Relaxed structures from a DFT study of the reaction NH2* + HCOOH → O2CH* + NH3 (surface group's replacement) on β-Si3N4(10-10) with 4.5 NH2 and 4.5 NH per nm²

They can include metastable forms and reference structures, such as a clean host or a free molecule. Learned potentials proposed many of the starting structures, and made any amorphous part.

A slab (CH32N54O2Si36), relaxed in r2SCAN+rVV10 with the first 48 atoms held:
125
Lattice="11.5584 0 0 -1.5723 11.451 0 0 0 25" pbc="T T F"
H 10.957 0.417 6
H 8.768 2.325 6
H 6.58 4.234 6
H 4.391 6.142 6
H 2.203 8.051 6
H 0.014 9.96 6
H 4.838 0.961 7.159
H 2.649 2.869 7.159
H 0.461 4.778 7.159
H 9.831 6.686 7.159
H 7.642 8.595 7.159
H 5.454 10.504 7.159
Si 10.872 0.317 7.477
Si 8.683 2.225 7.477
Si 6.495 4.134 7.477
Si 4.306 6.042 7.477
Si 2.118 7.951 7.477
Si -0.071 9.859 7.477
N 5.232 0.477 7.955
N 9.247 0.663 7.975
N 3.044 2.386 7.955
N 7.058 2.571 7.975
N 0.855 4.294 7.955
N 4.87 4.48 7.975
N 10.225 6.203 7.955
N 2.681 6.388 7.975
N 8.037 8.111 7.955
N 0.493 8.297 7.975
N 5.848 10.02 7.955
N 9.863 10.205 7.975
N 0.355 1.511 8.179
N 9.725 3.42 8.179
N 7.536 5.328 8.179
N 5.348 7.237 8.179
N 3.159 9.145 8.179
N 0.971 11.054 8.179
Si 1.998 1.187 8.629
Si -0.191 3.095 8.629
Si 9.18 5.003 8.629
Si 6.991 6.912 8.629
Si 4.803 8.82 8.629
Si 2.614 10.729 8.629
Si 6.138 1.516 8.997
Si 3.95 3.425 8.997
Si 1.761 5.333 8.997
Si -0.427 7.242 8.997
Si 8.943 9.15 8.997
Si 6.754 11.059 8.997
N 5.063 2.501 9.943
N 2.873 4.415 9.948
N 7.252 0.592 9.951
N 0.693 6.332 9.953
N 10.062 8.237 9.953
N 7.874 10.14 9.95
N 2.105 1.283 10.345
N 2.732 10.829 10.346
N -0.078 3.191 10.357
N 9.292 5.094 10.361
N 7.11 7.006 10.358
N 4.926 8.919 10.351
Si 3.248 0.384 11.285
Si 1.049 2.275 11.302
Si 10.416 4.18 11.315
Si 8.228 6.088 11.316
Si 6.05 8.004 11.31
Si 3.876 9.929 11.294
Si 7.377 0.731 11.682
Si 5.184 2.629 11.668
Si 3.002 4.541 11.674
Si 0.82 6.447 11.681
Si 10.176 8.372 11.681
Si 7.997 10.287 11.679
N 9.02 0.416 12.147
N 6.824 2.314 12.144
N 4.64 4.209 12.133
N 2.462 6.121 12.167
N 0.264 8.03 12.171
N 9.636 9.952 12.168
N 4.137 1.438 12.276
N 1.952 3.342 12.301
N -0.224 5.246 12.302
N 9.152 7.153 12.284
N 2.957 8.877 12.328
N 6.962 9.073 12.279
N 0.762 10.789 12.323
N 4.767 10.977 12.295
N 0.155 1.245 12.367
N 9.523 3.158 12.398
N 7.332 5.067 12.408
N 5.152 6.97 12.383
Si 1.338 9.239 12.729
Si 5.681 5.386 12.841
Si 3.513 7.322 12.841
Si -0.854 11.132 12.841
Si 10.088 1.575 12.859
Si 7.884 3.476 12.851
H 2.18 2.978 13.217
H 0.061 4.844 13.184
H 3.971 1.357 13.279
H 9.25 6.899 13.256
H 6.803 9.037 13.275
H 4.509 10.987 13.278
N 5.384 5.179 14.531
N 1.315 9.213 14.54
N 10.067 1.301 14.565
N 7.793 3.171 14.551
N 3.303 7.318 14.565
N -0.795 10.934 14.563
H 5.019 4.288 14.835
H 6.873 3.013 14.933
H 1.611 8.296 14.893
H 0.391 9.548 14.868
H 2.063 9.918 14.853
H 1.472 0.112 14.972
H 9.168 1.538 14.971
H 3.693 6.472 14.97
H 3.774 8.106 15.005
H 9.864 11.118 14.995
H 10.785 1.805 15.074
O 3.519 1.166 15.163
H 8.313 3.783 15.166
H 6.016 5.561 15.219
O 3.333 10.843 15.212
C 4.571 0.578 15.488
H 5.32 1.156 16.082

A slab (CH32N54O2Si36), relaxed in r2SCAN+rVV10 with the first 48 atoms held:
125
Lattice="11.5584 0 0 -1.5723 11.451 0 0 0 25" pbc="T T F"
H 10.957 0.417 6
H 8.768 2.325 6
H 6.58 4.234 6
H 4.391 6.142 6
H 2.203 8.051 6
H 0.014 9.96 6
H 4.838 0.961 7.159
H 2.649 2.869 7.159
H 0.461 4.778 7.159
H 9.831 6.686 7.159
H 7.642 8.595 7.159
H 5.454 10.504 7.159
Si 10.872 0.317 7.477
Si 8.683 2.225 7.477
Si 6.495 4.134 7.477
Si 4.306 6.042 7.477
Si 2.118 7.951 7.477
Si -0.071 9.859 7.477
N 5.232 0.477 7.955
N 9.247 0.663 7.975
N 3.044 2.386 7.955
N 7.058 2.571 7.975
N 0.855 4.294 7.955
N 4.87 4.48 7.975
N 10.225 6.203 7.955
N 2.681 6.388 7.975
N 8.037 8.111 7.955
N 0.493 8.297 7.975
N 5.848 10.02 7.955
N 9.863 10.205 7.975
N 0.355 1.511 8.179
N 9.725 3.42 8.179
N 7.536 5.328 8.179
N 5.348 7.237 8.179
N 3.159 9.145 8.179
N 0.971 11.054 8.179
Si 1.998 1.187 8.629
Si -0.191 3.095 8.629
Si 9.18 5.003 8.629
Si 6.991 6.912 8.629
Si 4.803 8.82 8.629
Si 2.614 10.729 8.629
Si 6.138 1.516 8.997
Si 3.95 3.425 8.997
Si 1.761 5.333 8.997
Si -0.427 7.242 8.997
Si 8.943 9.15 8.997
Si 6.754 11.059 8.997
N 7.251 0.601 9.947
N 5.064 2.509 9.946
N 2.875 4.409 9.942
N 0.688 6.319 9.941
N 10.055 8.235 9.95
N 7.873 10.147 9.95
N 9.281 5.082 10.349
N 2.13 1.287 10.359
N -0.072 3.189 10.35
N 7.108 6.999 10.36
N 4.927 8.908 10.361
N 2.739 10.815 10.362
Si 3.263 0.385 11.306
Si 1.059 2.287 11.304
Si 10.415 4.174 11.303
Si 8.231 6.077 11.313
Si 6.046 7.988 11.316
Si 3.875 9.911 11.31
Si 7.381 0.745 11.675
Si 5.2 2.658 11.674
Si 3.012 4.556 11.663
Si 0.802 6.427 11.667
Si 10.163 8.347 11.676
Si 7.991 10.279 11.677
N 9.016 0.406 12.147
N 4.648 4.24 12.133
N 2.451 6.132 12.119
N 0.258 8.023 12.125
N 6.829 2.318 12.155
N 9.633 9.939 12.17
N 4.175 1.433 12.297
N 1.978 3.346 12.272
N -0.24 5.24 12.28
N 9.131 7.148 12.31
N 6.95 9.068 12.308
N 4.774 10.974 12.311
N 0.164 1.245 12.366
N 9.522 3.137 12.361
N 7.338 5.05 12.379
N 5.15 6.972 12.402
N 2.971 8.87 12.389
N 0.787 10.781 12.374
Si 1.331 9.196 12.729
Si 10.086 1.576 12.849
Si -0.857 11.128 12.82
Si 7.904 3.481 12.865
Si 5.718 5.388 12.864
Si 3.51 7.272 12.851
H 5.161 10.514 13.126
H 4.477 1.035 13.174
H -0.549 5.336 13.245
H 9.359 6.791 13.239
H 7.292 8.63 13.153
H 1.83 3.31 13.269
N 3.338 7.017 14.536
N 1.097 8.996 14.538
N 10.052 1.312 14.558
N 7.893 3.243 14.571
N 5.674 5.132 14.57
N -0.841 10.928 14.563
H 0.808 8.01 14.792
H 0.298 9.643 14.793
H 9.146 1.597 14.929
O 10.029 5.705 14.92
H 2.482 6.641 14.932
H 9.776 11.004 14.942
H 1.262 0.225 15.002
H 6.975 3.405 14.97
H 8.549 3.88 15.025
H 4.791 5.398 14.988
H 10.744 1.869 15.05
H 6.43 5.576 15.078
H 1.921 9.225 15.083
H 3.905 7.499 15.216
O 0.536 6.495 15.348
C -0.496 5.816 15.611
H -0.461 5.243 16.565

A slab (CH32N54O2Si36), relaxed in r2SCAN+rVV10 with the first 48 atoms held:
125
Lattice="11.5584 0 0 -1.5723 11.451 0 0 0 25" pbc="T T F"
H 10.957 0.417 6
H 8.768 2.325 6
H 6.58 4.234 6
H 4.391 6.142 6
H 2.203 8.051 6
H 0.014 9.96 6
H 4.838 0.961 7.159
H 2.649 2.869 7.159
H 0.461 4.778 7.159
H 9.831 6.686 7.159
H 7.642 8.595 7.159
H 5.454 10.504 7.159
Si 10.872 0.317 7.477
Si 8.683 2.225 7.477
Si 6.495 4.134 7.477
Si 4.306 6.042 7.477
Si 2.118 7.951 7.477
Si -0.071 9.859 7.477
N 5.232 0.477 7.955
N 9.247 0.663 7.975
N 3.044 2.386 7.955
N 7.058 2.571 7.975
N 0.855 4.294 7.955
N 4.87 4.48 7.975
N 10.225 6.203 7.955
N 2.681 6.388 7.975
N 8.037 8.111 7.955
N 0.493 8.297 7.975
N 5.848 10.02 7.955
N 9.863 10.205 7.975
N 0.355 1.511 8.179
N 9.725 3.42 8.179
N 7.536 5.328 8.179
N 5.348 7.237 8.179
N 3.159 9.145 8.179
N 0.971 11.054 8.179
Si 1.998 1.187 8.629
Si -0.191 3.095 8.629
Si 9.18 5.003 8.629
Si 6.991 6.912 8.629
Si 4.803 8.82 8.629
Si 2.614 10.729 8.629
Si 6.138 1.516 8.997
Si 3.95 3.425 8.997
Si 1.761 5.333 8.997
Si -0.427 7.242 8.997
Si 8.943 9.15 8.997
Si 6.754 11.059 8.997
N 7.252 0.6 9.944
N 5.061 2.508 9.943
N 2.873 4.413 9.944
N 0.689 6.329 9.941
N 10.054 8.229 9.947
N 7.867 10.14 9.948
N 2.126 1.271 10.356
N -0.063 3.187 10.361
N 9.309 5.1 10.361
N 7.104 6.987 10.356
N 4.923 8.899 10.357
N 2.739 10.811 10.357
Si 3.244 0.349 11.312
Si 1.054 2.25 11.308
Si 10.412 4.164 11.305
Si 8.228 6.076 11.312
Si 6.042 7.98 11.309
Si 3.858 9.892 11.312
Si 7.376 0.732 11.672
Si 5.187 2.64 11.669
Si 3.009 4.55 11.665
Si 0.817 6.47 11.661
Si 10.18 8.369 11.671
Si 7.993 10.275 11.675
N 6.82 2.311 12.137
N 4.638 4.221 12.138
N 2.446 6.125 12.133
N 0.258 8.033 12.137
N 9.009 0.398 12.15
N 9.627 9.94 12.156
N 4.141 1.433 12.295
N 1.945 3.351 12.291
N -0.189 5.208 12.345
N 9.165 7.134 12.28
N 6.949 9.059 12.292
N 4.758 10.973 12.299
N 0.16 1.22 12.368
N 9.525 3.13 12.367
N 7.345 5.044 12.386
N 5.156 6.95 12.387
N 2.969 8.855 12.382
N 0.78 10.761 12.375
H 0.47 4.559 12.798
Si 10.09 1.556 12.858
Si 7.898 3.461 12.854
Si 5.713 5.371 12.859
Si 3.523 7.277 12.854
Si 1.337 9.186 12.854
Si -0.848 11.1 12.86
H 4.436 1.04 13.178
H 2.149 3.021 13.226
H 7.165 8.72 13.219
H 5.076 10.562 13.166
H 9.157 6.976 13.278
H 10.721 5.535 13.698
N 10.052 1.299 14.561
N 7.833 3.175 14.554
N 5.656 5.097 14.562
N 3.456 6.993 14.556
N 1.269 8.907 14.555
N -0.896 10.851 14.567
O 10.37 5.711 14.687
H 9.129 1.488 14.94
H 6.914 3.386 14.931
H 2.538 7.198 14.937
H 0.353 9.124 14.939
H 9.766 11.146 14.949
H 4.751 5.335 14.956
H 10.711 1.898 15.052
H 8.515 3.707 15.083
H 6.377 5.572 15.092
H 4.144 7.504 15.096
H 1.964 9.414 15.092
H -0.17 11.35 15.07
O 0.156 3.978 15.207
C -0.601 4.877 15.513
H 10.673 5.078 16.56

A slab (CH32N54O2Si36), relaxed in r2SCAN+rVV10 with the first 48 atoms held:
125
Lattice="11.5584 0 0 -1.5723 11.451 0 0 0 25" pbc="T T F"
H 10.956 0.417 6
H 8.768 2.326 6
H 6.58 4.234 6
H 4.391 6.142 6
H 2.203 8.051 6
H 0.014 9.96 6
H 4.838 0.961 7.159
H 2.649 2.87 7.159
H 0.461 4.778 7.159
H 9.831 6.686 7.159
H 7.642 8.595 7.159
H 5.454 10.504 7.159
Si 10.872 0.317 7.477
Si 8.683 2.225 7.477
Si 6.495 4.134 7.477
Si 4.306 6.042 7.477
Si 2.118 7.951 7.477
Si -0.071 9.859 7.477
N 5.232 0.477 7.956
N 9.247 0.663 7.975
N 3.044 2.386 7.956
N 7.058 2.571 7.975
N 0.855 4.294 7.956
N 4.87 4.48 7.975
N 10.225 6.203 7.956
N 2.681 6.388 7.975
N 8.037 8.111 7.956
N 0.493 8.297 7.975
N 5.848 10.02 7.956
N 9.863 10.205 7.975
N 0.355 1.511 8.179
N 9.725 3.42 8.179
N 7.536 5.328 8.179
N 5.348 7.237 8.179
N 3.159 9.145 8.179
N 0.971 11.054 8.179
Si 1.998 1.186 8.629
Si -0.19 3.095 8.629
Si 9.18 5.004 8.629
Si 6.991 6.912 8.629
Si 4.802 8.82 8.629
Si 2.614 10.729 8.629
Si 6.138 1.516 8.997
Si 3.95 3.425 8.997
Si 1.761 5.333 8.997
Si -0.427 7.242 8.997
Si 8.943 9.15 8.997
Si 6.754 11.059 8.997
N 7.252 0.601 9.946
N 2.875 4.416 9.943
N 0.687 6.329 9.947
N 7.865 10.138 9.948
N 5.06 2.507 9.95
N 10.06 8.236 9.95
N 2.123 1.275 10.355
N -0.064 3.184 10.357
N 9.303 5.088 10.358
N 7.115 6.997 10.357
N 4.923 8.899 10.351
N 2.74 10.816 10.356
Si 3.244 0.357 11.303
Si 1.048 2.257 11.305
Si 10.417 4.166 11.309
Si 8.232 6.077 11.311
Si 6.041 7.982 11.306
Si 3.862 9.895 11.303
Si 7.37 0.722 11.675
Si 5.184 2.628 11.679
Si 2.993 4.531 11.666
Si 0.803 6.446 11.674
Si 10.177 8.36 11.68
Si 7.985 10.266 11.676
N 6.818 2.302 12.149
N 2.436 6.099 12.142
N 9.004 0.391 12.152
N 4.624 4.205 12.16
N 0.26 8.024 12.17
N 9.621 9.935 12.153
N 4.134 1.426 12.307
N 1.951 3.325 12.316
N -0.23 5.23 12.31
N 9.149 7.139 12.298
N 6.942 9.056 12.286
N 0.763 10.768 12.349
N 4.758 10.962 12.297
N 0.151 1.218 12.361
N 9.524 3.124 12.368
N 7.333 5.039 12.373
N 5.135 6.946 12.365
N 2.96 8.845 12.353
Si 10.083 1.55 12.846
Si 7.896 3.46 12.849
Si 5.702 5.376 12.838
Si 3.498 7.274 12.827
Si 1.339 9.214 12.818
Si -0.862 11.1 12.837
H 2.38 2.823 13.084
H 0.174 4.748 13.103
H 4.388 1.036 13.208
H 9.448 6.735 13.175
H 5.06 10.538 13.165
H 7.051 8.798 13.257
N 3.263 7.1 14.525
N 10.037 1.292 14.554
N 7.85 3.206 14.559
N 5.668 5.132 14.554
N 1.363 9.222 14.573
N -0.891 10.864 14.552
H 9.126 1.51 14.945
H 6.954 3.485 14.948
H 2.919 6.236 14.909
H 1.79 8.365 14.923
H 9.746 11.062 14.933
H 4.758 5.228 14.978
H 0.436 9.39 14.959
H 2.235 10.303 14.97
H 10.737 1.806 15.076
H 8.578 3.696 15.067
H 6.306 5.73 15.068
H -0.221 11.439 15.052
H 3.833 7.639 15.165
O 2.852 11.19 15.229
O 4.583 9.75 15.33
C 4.102 10.87 15.406
H 6.302 0.301 15.63

A slab (H30N54Si36), relaxed in r2SCAN+rVV10 with the first 48 atoms held:
120
Lattice="11.5584 0 0 -1.5723 11.451 0 0 0 25" pbc="T T F"
H 10.956 0.417 6
H 8.768 2.326 6
H 6.58 4.234 6
H 4.391 6.142 6
H 2.203 8.051 6
H 0.014 9.96 6
H 4.838 0.961 7.159
H 2.649 2.87 7.159
H 0.461 4.778 7.159
H 9.831 6.686 7.159
H 7.642 8.595 7.159
H 5.454 10.504 7.159
Si 10.872 0.317 7.477
Si 8.683 2.225 7.477
Si 6.495 4.134 7.477
Si 4.306 6.042 7.477
Si 2.118 7.951 7.477
Si -0.071 9.859 7.477
N 5.232 0.477 7.956
N 9.247 0.663 7.975
N 3.044 2.386 7.956
N 7.058 2.571 7.975
N 0.855 4.294 7.956
N 4.87 4.48 7.975
N 10.225 6.203 7.956
N 2.681 6.388 7.975
N 8.037 8.111 7.956
N 0.493 8.297 7.975
N 5.848 10.02 7.956
N 9.863 10.205 7.975
N 0.355 1.511 8.179
N 9.725 3.42 8.179
N 7.536 5.328 8.179
N 5.348 7.237 8.179
N 3.159 9.145 8.179
N 0.971 11.054 8.179
Si 1.998 1.186 8.629
Si -0.19 3.095 8.629
Si 9.18 5.004 8.629
Si 6.991 6.912 8.629
Si 4.802 8.82 8.629
Si 2.614 10.729 8.629
Si 6.138 1.516 8.997
Si 3.95 3.425 8.997
Si 1.761 5.333 8.997
Si -0.427 7.242 8.997
Si 8.943 9.15 8.997
Si 6.754 11.059 8.997
N 7.249 0.598 9.945
N 5.061 2.508 9.947
N 2.874 4.416 9.943
N 0.685 6.328 9.944
N 10.059 8.235 9.948
N 7.864 10.14 9.944
N 2.127 1.272 10.355
N -0.061 3.18 10.358
N 9.308 5.087 10.358
N 7.116 6.992 10.36
N 4.928 8.898 10.358
N 2.741 10.806 10.358
Si 3.236 0.34 11.305
Si 1.048 2.248 11.306
Si 10.42 4.16 11.308
Si 8.234 6.07 11.309
Si 6.043 7.977 11.311
Si 3.854 9.881 11.311
Si 7.366 0.72 11.672
Si 5.179 2.627 11.674
Si 2.989 4.528 11.668
Si 0.796 6.454 11.67
Si 10.181 8.359 11.679
Si 7.981 10.262 11.672
N 8.997 0.386 12.146
N 6.811 2.295 12.149
N 2.427 6.099 12.137
N 9.611 9.929 12.146
N 4.621 4.203 12.154
N 0.258 8.027 12.171
N 4.133 1.416 12.307
N 1.949 3.319 12.316
N -0.235 5.231 12.312
N 9.142 7.138 12.309
N 6.946 9.046 12.309
N 0.757 10.748 12.34
N 4.753 10.958 12.302
N 0.15 1.205 12.355
N 9.525 3.114 12.36
N 7.337 5.025 12.363
N 5.144 6.936 12.374
N 2.964 8.83 12.368
Si 10.084 1.54 12.84
Si 7.898 3.45 12.841
Si 5.71 5.359 12.845
Si 3.506 7.254 12.818
Si -0.861 11.084 12.836
Si 1.344 9.208 12.873
H 4.488 0.967 13.143
H 2.378 2.824 13.089
H 0.195 4.735 13.084
H 9.533 6.67 13.117
H 7.331 8.586 13.124
H 5.085 10.537 13.16
N 10.043 1.284 14.549
N 3.397 6.925 14.516
N -0.893 10.829 14.541
N 7.857 3.19 14.55
N 5.69 5.106 14.557
N 1.396 9.208 14.584
H 9.139 1.529 14.942
H 6.95 3.424 14.942
H 2.508 6.632 14.89
H 9.767 11.072 14.946
H 4.795 5.363 14.957
H 2.063 8.609 15.037
H -0.157 11.302 15.05
H 10.76 1.785 15.06
H 8.565 3.702 15.063
H 6.416 5.609 15.052
H 0.523 9.293 15.082
H 3.915 7.478 15.184

A slab (CH29N53O2Si36), relaxed in r2SCAN+rVV10 with the first 48 atoms held:
121
Lattice="11.5584 0 0 -1.5723 11.451 0 0 0 25" pbc="T T F"
H 10.957 0.417 6
H 8.768 2.325 6
H 6.58 4.234 6
H 4.391 6.142 6
H 2.203 8.051 6
H 0.014 9.96 6
H 4.838 0.961 7.159
H 2.649 2.869 7.159
H 0.461 4.778 7.159
H 9.831 6.686 7.159
H 7.642 8.595 7.159
H 5.454 10.504 7.159
Si 10.872 0.317 7.477
Si 8.683 2.225 7.477
Si 6.495 4.134 7.477
Si 4.306 6.042 7.477
Si 2.118 7.951 7.477
Si -0.071 9.859 7.477
N 5.232 0.477 7.955
N 9.247 0.663 7.975
N 3.044 2.386 7.955
N 7.058 2.571 7.975
N 0.855 4.294 7.955
N 4.87 4.48 7.975
N 10.225 6.203 7.955
N 2.681 6.388 7.975
N 8.037 8.111 7.955
N 0.493 8.297 7.975
N 5.848 10.02 7.955
N 9.863 10.205 7.975
N 0.355 1.511 8.179
N 9.725 3.42 8.179
N 7.536 5.328 8.179
N 5.348 7.237 8.179
N 3.159 9.145 8.179
N 0.971 11.054 8.179
Si 1.998 1.187 8.629
Si -0.191 3.095 8.629
Si 9.18 5.003 8.629
Si 6.991 6.912 8.629
Si 4.803 8.82 8.629
Si 2.614 10.729 8.629
Si 6.138 1.516 8.997
Si 3.95 3.425 8.997
Si 1.761 5.333 8.997
Si -0.427 7.242 8.997
Si 8.943 9.15 8.997
Si 6.754 11.059 8.997
N 2.874 4.417 9.946
N 0.686 6.327 9.947
N 10.06 8.235 9.946
N 7.87 10.142 9.947
N 7.252 0.595 9.952
N 5.059 2.504 9.952
N 2.735 10.817 10.349
N 2.12 1.281 10.352
N -0.071 3.176 10.359
N 9.301 5.088 10.357
N 7.114 7.001 10.357
N 4.935 8.916 10.352
Si 3.249 0.37 11.293
Si 1.047 2.258 11.312
Si 10.41 4.159 11.31
Si 8.226 6.073 11.309
Si 6.049 7.995 11.31
Si 3.874 9.913 11.295
Si 7.389 0.735 11.683
Si 5.185 2.632 11.683
Si 2.997 4.536 11.671
Si 0.802 6.434 11.67
Si 10.166 8.349 11.671
Si 7.991 10.283 11.675
N 2.435 6.112 12.145
N 9.627 9.922 12.15
N 9.031 0.41 12.152
N 6.818 2.306 12.157
N 4.629 4.216 12.153
N 0.252 8.014 12.166
N 4.131 1.429 12.306
N 1.945 3.338 12.301
N -0.242 5.234 12.308
N 9.144 7.133 12.307
N 2.955 8.854 12.328
N 6.964 9.059 12.286
N 0.757 10.765 12.32
N 4.764 10.979 12.283
N 0.164 1.218 12.384
N 9.515 3.134 12.371
N 7.328 5.039 12.365
N 5.142 6.961 12.374
Si 1.334 9.215 12.727
Si 3.507 7.282 12.818
Si -0.873 11.099 12.823
Si 10.095 1.585 12.898
Si 7.893 3.469 12.856
Si 5.706 5.379 12.85
H 0.114 4.775 13.138
H 9.53 6.66 13.114
H 4.359 1.045 13.215
H 2.245 2.932 13.178
H 7.158 8.737 13.223
H 4.704 10.838 13.282
O 1.237 9.06 14.438
N 3.392 7.044 14.53
N -1.02 10.917 14.538
N 10.113 1.547 14.607
N 7.846 3.233 14.56
N 5.659 5.152 14.563
H 2.455 6.97 14.901
H -1.066 9.969 14.882
O 2.673 10.74 14.901
H 10.603 0.742 14.98
H 9.209 1.679 15.039
H 6.949 3.464 14.972
H 4.768 5.441 14.955
H 1.192 0.001 15.111
H 8.587 3.685 15.08
H 6.397 5.635 15.06
H 3.931 7.671 15.114
C 1.938 9.845 15.241
H 1.769 9.582 16.298

A slab (CH29N53O2Si36), relaxed in r2SCAN+rVV10 with the first 48 atoms held:
121
Lattice="11.5584 0 0 -1.5723 11.451 0 0 0 25" pbc="T T F"
H 10.957 0.417 6
H 8.768 2.325 6
H 6.58 4.234 6
H 4.391 6.142 6
H 2.203 8.051 6
H 0.014 9.96 6
H 4.838 0.961 7.159
H 2.649 2.869 7.159
H 0.461 4.778 7.159
H 9.831 6.686 7.159
H 7.642 8.595 7.159
H 5.454 10.504 7.159
Si 10.872 0.317 7.477
Si 8.683 2.225 7.477
Si 6.495 4.134 7.477
Si 4.306 6.042 7.477
Si 2.118 7.951 7.477
Si -0.071 9.859 7.477
N 5.232 0.477 7.955
N 9.247 0.663 7.975
N 3.044 2.386 7.955
N 7.058 2.571 7.975
N 0.855 4.294 7.955
N 4.87 4.48 7.975
N 10.225 6.203 7.955
N 2.681 6.388 7.975
N 8.037 8.111 7.955
N 0.493 8.297 7.975
N 5.848 10.02 7.955
N 9.863 10.205 7.975
N 0.355 1.511 8.179
N 9.725 3.42 8.179
N 7.536 5.328 8.179
N 5.348 7.237 8.179
N 3.159 9.145 8.179
N 0.971 11.054 8.179
Si 1.998 1.187 8.629
Si -0.191 3.095 8.629
Si 9.18 5.003 8.629
Si 6.991 6.912 8.629
Si 4.803 8.82 8.629
Si 2.614 10.729 8.629
Si 6.138 1.516 8.997
Si 3.95 3.425 8.997
Si 1.761 5.333 8.997
Si -0.427 7.242 8.997
Si 8.943 9.15 8.997
Si 6.754 11.059 8.997
N 7.25 0.599 9.947
N 5.061 2.507 9.945
N 2.873 4.415 9.945
N 0.684 6.324 9.943
N 10.057 8.233 9.945
N 7.869 10.144 9.947
N 2.121 1.272 10.356
N -0.068 3.173 10.359
N 9.303 5.085 10.358
N 7.114 6.993 10.359
N 4.936 8.907 10.355
N 2.746 10.819 10.356
Si 3.247 0.361 11.302
Si 1.048 2.253 11.315
Si 10.415 4.158 11.309
Si 8.231 6.071 11.312
Si 6.049 7.985 11.313
Si 3.872 9.901 11.3
Si 7.375 0.731 11.674
Si 5.188 2.643 11.671
Si 2.996 4.537 11.672
Si 0.802 6.434 11.666
Si 10.168 8.364 11.67
Si 7.999 10.275 11.676
N 6.819 2.308 12.141
N 4.632 4.219 12.146
N 2.435 6.113 12.142
N 0.251 8.013 12.145
N 9.639 9.942 12.144
N 9.008 0.397 12.153
N 4.143 1.432 12.296
N 1.951 3.331 12.305
N -0.241 5.234 12.305
N 9.137 7.148 12.302
N 2.962 8.847 12.341
N 6.954 9.06 12.302
N 0.775 10.756 12.347
N 4.761 10.968 12.308
N 0.158 1.218 12.384
N 9.525 3.126 12.374
N 7.339 5.037 12.379
N 5.146 6.954 12.382
Si 1.331 9.193 12.738
Si 3.511 7.271 12.838
Si 10.086 1.554 12.859
Si 7.897 3.46 12.855
Si 5.71 5.374 12.859
Si -0.848 11.11 12.882
H 0.119 4.786 13.138
H 5.122 10.526 13.144
H 4.429 1.045 13.185
H 2.271 2.909 13.167
H 9.479 6.717 13.151
H 7.277 8.642 13.164
O 1.237 9.009 14.423
N 3.405 7.022 14.54
N 10.053 1.31 14.564
N 7.838 3.189 14.557
N 5.657 5.124 14.565
N -0.823 11.022 14.593
H 2.475 10.607 14.799
H 2.477 7.013 14.94
H 9.144 1.502 14.972
H 6.929 3.411 14.952
H 4.759 5.384 14.961
H -0.478 10.17 15.009
H 9.846 11.278 15.009
H 10.758 1.822 15.081
H 8.547 3.675 15.092
H 6.382 5.606 15.083
H 3.993 7.595 15.133
C 1.999 9.726 15.264
O 2.142 9.431 16.416

A slab (CH29N53O2Si36), relaxed in r2SCAN+rVV10 with the first 48 atoms held:
121
Lattice="11.5584 0 0 -1.5723 11.451 0 0 0 25" pbc="T T F"
H 10.956 0.417 6
H 8.768 2.326 6
H 6.58 4.234 6
H 4.391 6.142 6
H 2.203 8.051 6
H 0.014 9.96 6
H 4.838 0.961 7.159
H 2.649 2.87 7.159
H 0.461 4.778 7.159
H 9.831 6.686 7.159
H 7.642 8.595 7.159
H 5.454 10.504 7.159
Si 10.872 0.317 7.477
Si 8.683 2.225 7.477
Si 6.495 4.134 7.477
Si 4.306 6.042 7.477
Si 2.118 7.951 7.477
Si -0.071 9.859 7.477
N 5.232 0.477 7.956
N 9.247 0.663 7.975
N 3.044 2.386 7.956
N 7.058 2.571 7.975
N 0.855 4.294 7.956
N 4.87 4.48 7.975
N 10.225 6.203 7.956
N 2.681 6.388 7.975
N 8.037 8.111 7.956
N 0.493 8.297 7.975
N 5.848 10.02 7.956
N 9.863 10.205 7.975
N 0.355 1.511 8.179
N 9.725 3.42 8.179
N 7.536 5.328 8.179
N 5.348 7.237 8.179
N 3.159 9.145 8.179
N 0.971 11.054 8.179
Si 1.998 1.186 8.629
Si -0.19 3.095 8.629
Si 9.18 5.004 8.629
Si 6.991 6.912 8.629
Si 4.802 8.82 8.629
Si 2.614 10.729 8.629
Si 6.138 1.516 8.997
Si 3.95 3.425 8.997
Si 1.761 5.333 8.997
Si -0.427 7.242 8.997
Si 8.943 9.15 8.997
Si 6.754 11.059 8.997
N 7.248 0.593 9.949
N 2.875 4.418 9.945
N 0.687 6.329 9.944
N 7.869 10.141 9.945
N 5.061 2.505 9.952
N 10.06 8.237 9.951
N 2.124 1.276 10.354
N -0.064 3.183 10.357
N 9.306 5.089 10.358
N 7.116 6.996 10.358
N 4.936 8.914 10.353
N 2.733 10.813 10.35
Si 3.25 0.365 11.3
Si 1.053 2.26 11.307
Si 10.421 4.166 11.31
Si 8.235 6.077 11.311
Si 6.053 7.992 11.31
Si 3.871 9.906 11.296
Si 7.376 0.732 11.676
Si 5.187 2.635 11.682
Si 2.999 4.54 11.67
Si 0.805 6.446 11.667
Si 10.172 8.367 11.68
Si 7.993 10.278 11.672
N 9.015 0.405 12.137
N 2.439 6.116 12.141
N 6.822 2.308 12.154
N 4.633 4.218 12.151
N 0.259 8.025 12.16
N 9.628 9.945 12.152
N 4.133 1.433 12.307
N 1.951 3.337 12.307
N -0.231 5.238 12.307
N 9.149 7.144 12.3
N 2.962 8.849 12.334
N 6.962 9.06 12.286
N 4.755 10.979 12.282
N 0.162 1.221 12.366
N 9.532 3.131 12.377
N 7.343 5.04 12.376
N 5.151 6.956 12.377
N 0.773 10.768 12.351
Si 10.093 1.553 12.848
Si 3.516 7.278 12.822
Si 1.34 9.211 12.753
Si 7.903 3.464 12.853
Si 5.714 5.376 12.852
Si -0.854 11.102 12.855
H 2.314 2.886 13.137
H 0.152 4.772 13.12
H 4.355 1.052 13.22
H 9.454 6.738 13.173
H 7.15 8.746 13.227
H 4.698 10.837 13.281
O 1.294 8.993 14.448
N 3.417 7.018 14.532
N 10.043 1.283 14.553
N 7.852 3.202 14.561
N 5.668 5.132 14.562
N -0.852 10.858 14.553
H 9.14 1.529 14.948
H 2.48 6.996 14.908
H 6.941 3.418 14.953
H 4.772 5.406 14.953
O 2.608 10.752 14.964
H 9.808 11.05 14.983
H 10.765 1.765 15.076
H 8.553 3.713 15.085
H 6.397 5.622 15.067
H 3.986 7.626 15.108
H -0.133 11.36 15.059
C 1.948 9.786 15.272
H 1.821 9.464 16.319
